Relaxed structures: R-3m PdCoO2(01-12) on Fm-3m RbH(100)

6 cells of PdCoO2(01-12) on 6 of RbH(100), with [2-1-10] along [011]; the film is strained by +3.1% and −0.2% in the plane and −1.0% along its normal. The learned potential PET-MAD placed the film on the substrate, for up to three pairs of terminations. DFT then relaxed up to 6 Å on each side of the interface, with the rest of the substrate held and the rest of the film rigid, and the same atoms of each slab alone.

The interface (30 Co, 42 H, 60 O, 30 Pd and 42 Rb atoms), relaxed in r2SCAN+rVV10:
204
Lattice="8.4297 0 0 0 12.6445 0 0 0 44.8" pbc="T T F"
H 2.102 2.103 7.034
H 6.317 2.103 7.034
Rb 4.214 4.213 6.96
Rb 8.428 4.213 6.96
H 2.102 6.318 7.034
H 6.317 6.318 7.034
Rb 4.214 8.428 6.96
Rb 8.428 8.428 6.96
H 2.102 10.533 7.034
H 6.317 10.533 7.034
Rb 4.214 12.643 6.96
Rb 8.428 12.643 6.96
H 4.213 0.002 9.925
H 8.427 0.002 9.925
Rb 2.117 2.116 9.94
Rb 6.332 2.116 9.94
H 4.213 4.217 9.925
H 8.427 4.217 9.925
Rb 2.117 6.33 9.94
Rb 6.332 6.33 9.94
H 4.213 8.431 9.925
H 8.427 8.431 9.925
Rb 2.117 10.545 9.94
Rb 6.332 10.545 9.94
Rb 0 0 12.92
Rb 4.215 0 12.92
H 2.107 2.107 12.92
H 6.322 2.107 12.92
Rb 0 4.215 12.92
Rb 4.215 4.215 12.92
H 2.107 6.322 12.92
H 6.322 6.322 12.92
Rb 0 8.43 12.92
Rb 4.215 8.43 12.92
H 2.107 10.537 12.92
H 6.322 10.537 12.92
H 0 0 15.901
H 4.215 0 15.901
Rb 2.107 2.107 15.901
Rb 6.322 2.107 15.901
H 0 4.215 15.901
H 4.215 4.215 15.901
Rb 2.107 6.322 15.901
Rb 6.322 6.322 15.901
H 0 8.43 15.901
H 4.215 8.43 15.901
Rb 2.107 10.537 15.901
Rb 6.322 10.537 15.901
Rb 0 0 18.881
Rb 4.215 0 18.881
H 2.107 2.107 18.881
H 6.322 2.107 18.881
Rb 0 4.215 18.881
Rb 4.215 4.215 18.881
H 2.107 6.322 18.881
H 6.322 6.322 18.881
Rb 0 8.43 18.881
Rb 4.215 8.43 18.881
H 2.107 10.537 18.881
H 6.322 10.537 18.881
Rb 6.322 10.531 21.736
Rb 2.109 2.145 21.815
H 8.393 8.529 21.847
Rb 2.108 10.527 21.815
H 4.227 0.015 21.948
H 8.417 0.018 21.939
H 0.042 4.219 21.932
H 4.172 4.223 21.932
Rb 2.107 6.398 21.897
Rb 6.322 6.393 21.856
H 4.251 8.529 21.852
Rb 6.318 2.174 21.965
H 6.329 6.828 24.595
H 2.107 10.545 24.571
H 2.103 6.463 24.694
H 6.317 2.084 24.827
Rb 4.224 12.472 25.048
Rb 8.404 12.472 25.022
Rb 8.209 4.655 25.134
Rb 4.435 4.68 25.165
Rb 0.186 8.451 25.181
Rb 4.03 8.455 25.178
H 6.333 9.916 26.497
H 2.027 1.21 26.574
O 0.6 5.834 27.625
O 3.442 5.831 27.63
O 6.233 5.822 27.635
O 0.586 12.186 27.63
O 3.454 12.185 27.629
O 6.232 12.222 27.582
Co 2.021 0.705 28.007
Pd 6.233 10.246 28.046
Co 2.021 6.922 28.124
Co 7.63 6.921 28.148
Co 4.828 0.64 28.174
Co 7.639 0.64 28.17
Pd 0.607 3.893 28.177
Pd 3.433 3.892 28.176
Pd 6.236 3.89 28.166
Co 4.837 6.918 28.154
Pd 0.641 10.26 28.167
Pd 3.396 10.259 28.165
O 0.617 8.195 28.519
O 3.423 8.194 28.522
O 6.233 8.197 28.534
O 0.609 1.884 28.568
O 3.43 1.883 28.57
O 6.235 1.886 28.575
O 2.019 6.604 29.942
O 2.02 0.273 29.952
O 4.836 0.278 29.968
O 7.634 0.279 29.966
O 4.828 6.604 29.962
O 7.642 6.604 29.957
Co 0.624 1.458 30.414
Co 3.416 1.458 30.415
Co 6.235 1.471 30.424
Pd 2.02 4.632 30.444
Pd 4.831 4.631 30.448
Pd 7.639 4.632 30.447
Co 0.618 7.792 30.4
Co 3.422 7.792 30.401
Co 6.235 7.793 30.407
Pd 4.848 10.942 30.417
Pd 7.625 10.946 30.424
Pd 2.02 10.97 30.46
O 2.02 2.648 30.902
O 4.829 2.654 30.907
O 7.641 2.655 30.906
O 2.02 8.977 30.897
O 4.833 8.972 30.891
O 7.637 8.974 30.892
O 6.235 7.349 32.248
O 0.615 7.35 32.246
O 3.425 7.35 32.247
O 0.616 1.026 32.258
O 3.424 1.026 32.259
O 6.235 1.026 32.26
Co 2.02 2.212 32.737
Co 4.83 2.212 32.737
Co 7.64 2.212 32.737
Pd 0.615 5.371 32.735
Pd 3.425 5.371 32.735
Pd 6.235 5.371 32.735
Co 2.02 8.534 32.737
Co 4.83 8.534 32.737
Co 7.64 8.534 32.737
Pd 0.615 11.694 32.735
Pd 3.425 11.694 32.735
Pd 6.235 11.694 32.735
O 0.616 3.394 33.231
O 3.426 3.394 33.231
O 6.236 3.394 33.231
O 0.616 9.717 33.231
O 3.426 9.717 33.231
O 6.236 9.717 33.231
O 2.021 1.775 34.573
O 4.83 1.775 34.573
O 7.64 1.775 34.573
O 2.021 8.097 34.573
O 4.83 8.097 34.573
O 7.64 8.097 34.573
Pd 2.022 6.124 35.031
Pd 4.832 6.124 35.031
Pd 7.641 6.124 35.031
Pd 2.022 12.446 35.031
Pd 4.832 12.446 35.031
Pd 7.641 12.446 35.031
Co 0.615 2.956 35.071
Co 3.425 2.956 35.071
Co 6.234 2.956 35.071
Co 0.615 9.278 35.071
Co 3.425 9.278 35.071
Co 6.234 9.278 35.071
O 2.021 4.144 35.526
O 4.83 4.144 35.526
O 7.64 4.144 35.526
O 2.021 10.466 35.526
O 4.83 10.466 35.526
O 7.64 10.466 35.526
O 0.614 2.562 36.952
O 3.424 2.562 36.952
O 6.234 2.562 36.952
O 0.614 8.884 36.952
O 3.424 8.884 36.952
O 6.234 8.884 36.952
Pd 0.618 0.52 37.309
Pd 3.428 0.52 37.309
Pd 6.237 0.52 37.309
Co 2.018 3.835 37.33
Co 4.828 3.835 37.33
Co 7.638 3.835 37.33
Pd 0.618 6.842 37.309
Pd 3.428 6.842 37.309
Pd 6.237 6.842 37.309
Co 2.018 10.157 37.33
Co 4.828 10.157 37.33
Co 7.638 10.157 37.33
O 0.613 4.919 37.819
O 3.423 4.919 37.819
O 6.233 4.919 37.819
O 0.613 11.242 37.819
O 3.423 11.242 37.819
O 6.233 11.242 37.819

The strained slab of R-3m PdCoO2(01-12) alone (30 Co, 60 O and 30 Pd atoms), relaxed in r2SCAN+rVV10:
120
Lattice="8.4297 0 0 0 12.6445 0 0 0 24" pbc="T T F"
O 0.613 5.858 6.92
O 3.423 5.858 6.92
O 6.233 5.858 6.92
O 0.613 12.18 6.92
O 3.423 12.18 6.92
O 6.233 12.18 6.92
Co 2.018 0.624 7.411
Co 4.828 0.624 7.411
Co 7.638 0.624 7.411
Pd 0.613 3.934 7.422
Pd 3.423 3.934 7.422
Pd 6.233 3.934 7.422
Co 2.018 6.947 7.411
Co 4.828 6.947 7.411
Co 7.638 6.947 7.411
Pd 0.613 10.256 7.422
Pd 3.423 10.256 7.422
Pd 6.233 10.256 7.422
O 0.613 1.895 7.81
O 3.423 1.895 7.81
O 6.233 1.895 7.81
O 0.613 8.217 7.81
O 3.423 8.217 7.81
O 6.233 8.217 7.81
O 2.018 0.305 9.219
O 4.828 0.305 9.219
O 7.638 0.305 9.219
O 2.018 6.627 9.219
O 4.828 6.627 9.219
O 7.638 6.627 9.219
Co 0.613 1.497 9.669
Co 3.423 1.497 9.669
Co 6.233 1.497 9.669
Pd 2.018 4.653 9.7
Pd 4.828 4.653 9.7
Pd 7.638 4.653 9.7
Co 0.613 7.819 9.669
Co 3.423 7.819 9.669
Co 6.233 7.819 9.669
Pd 2.018 10.976 9.7
Pd 4.828 10.976 9.7
Pd 7.638 10.976 9.7
O 2.018 2.683 10.163
O 4.828 2.683 10.163
O 7.638 2.683 10.163
O 2.018 9.005 10.163
O 4.828 9.005 10.163
O 7.638 9.005 10.163
O 0.613 1.059 11.517
O 3.423 1.059 11.517
O 6.233 1.059 11.517
O 0.613 7.382 11.517
O 3.423 7.382 11.517
O 6.233 7.382 11.517
Co 2.018 2.246 12.002
Co 4.828 2.246 12.002
Co 7.638 2.246 12.002
Pd 0.613 5.405 11.999
Pd 3.422 5.405 11.999
Pd 6.232 5.405 11.999
Co 2.018 8.568 12.002
Co 4.828 8.568 12.002
Co 7.638 8.568 12.002
Pd 0.613 11.727 11.999
Pd 3.422 11.727 11.999
Pd 6.232 11.727 11.999
O 0.613 3.428 12.495
O 3.423 3.428 12.495
O 6.233 3.428 12.495
O 0.613 9.75 12.495
O 3.423 9.75 12.495
O 6.233 9.75 12.495
O 2.018 1.808 13.838
O 4.828 1.808 13.838
O 7.638 1.808 13.838
O 2.018 8.131 13.838
O 4.828 8.131 13.838
O 7.638 8.131 13.838
Co 0.612 2.99 14.336
Co 3.422 2.99 14.336
Co 6.232 2.99 14.336
Pd 2.019 6.158 14.296
Pd 4.829 6.158 14.296
Pd 7.639 6.158 14.296
Co 0.612 9.312 14.336
Co 3.422 9.312 14.336
Co 6.232 9.312 14.336
Pd 2.019 12.48 14.296
Pd 4.829 12.48 14.296
Pd 7.639 12.48 14.296
O 2.018 4.178 14.791
O 4.828 4.178 14.791
O 7.638 4.178 14.791
O 2.018 10.5 14.791
O 4.828 10.5 14.791
O 7.638 10.5 14.791
O 0.611 2.596 16.217
O 3.421 2.596 16.217
O 6.231 2.596 16.217
O 0.611 8.918 16.217
O 3.421 8.918 16.217
O 6.231 8.918 16.217
Pd 0.615 0.554 16.573
Pd 3.425 0.554 16.573
Pd 6.235 0.554 16.573
Co 2.016 3.868 16.594
Co 4.826 3.868 16.594
Co 7.636 3.868 16.594
Pd 0.615 6.876 16.573
Pd 3.425 6.876 16.573
Pd 6.235 6.876 16.573
Co 2.016 10.19 16.594
Co 4.826 10.19 16.594
Co 7.636 10.19 16.594
O 0.611 4.953 17.084
O 3.42 4.953 17.084
O 6.23 4.953 17.084
O 0.611 11.275 17.084
O 3.42 11.275 17.084
O 6.23 11.275 17.084
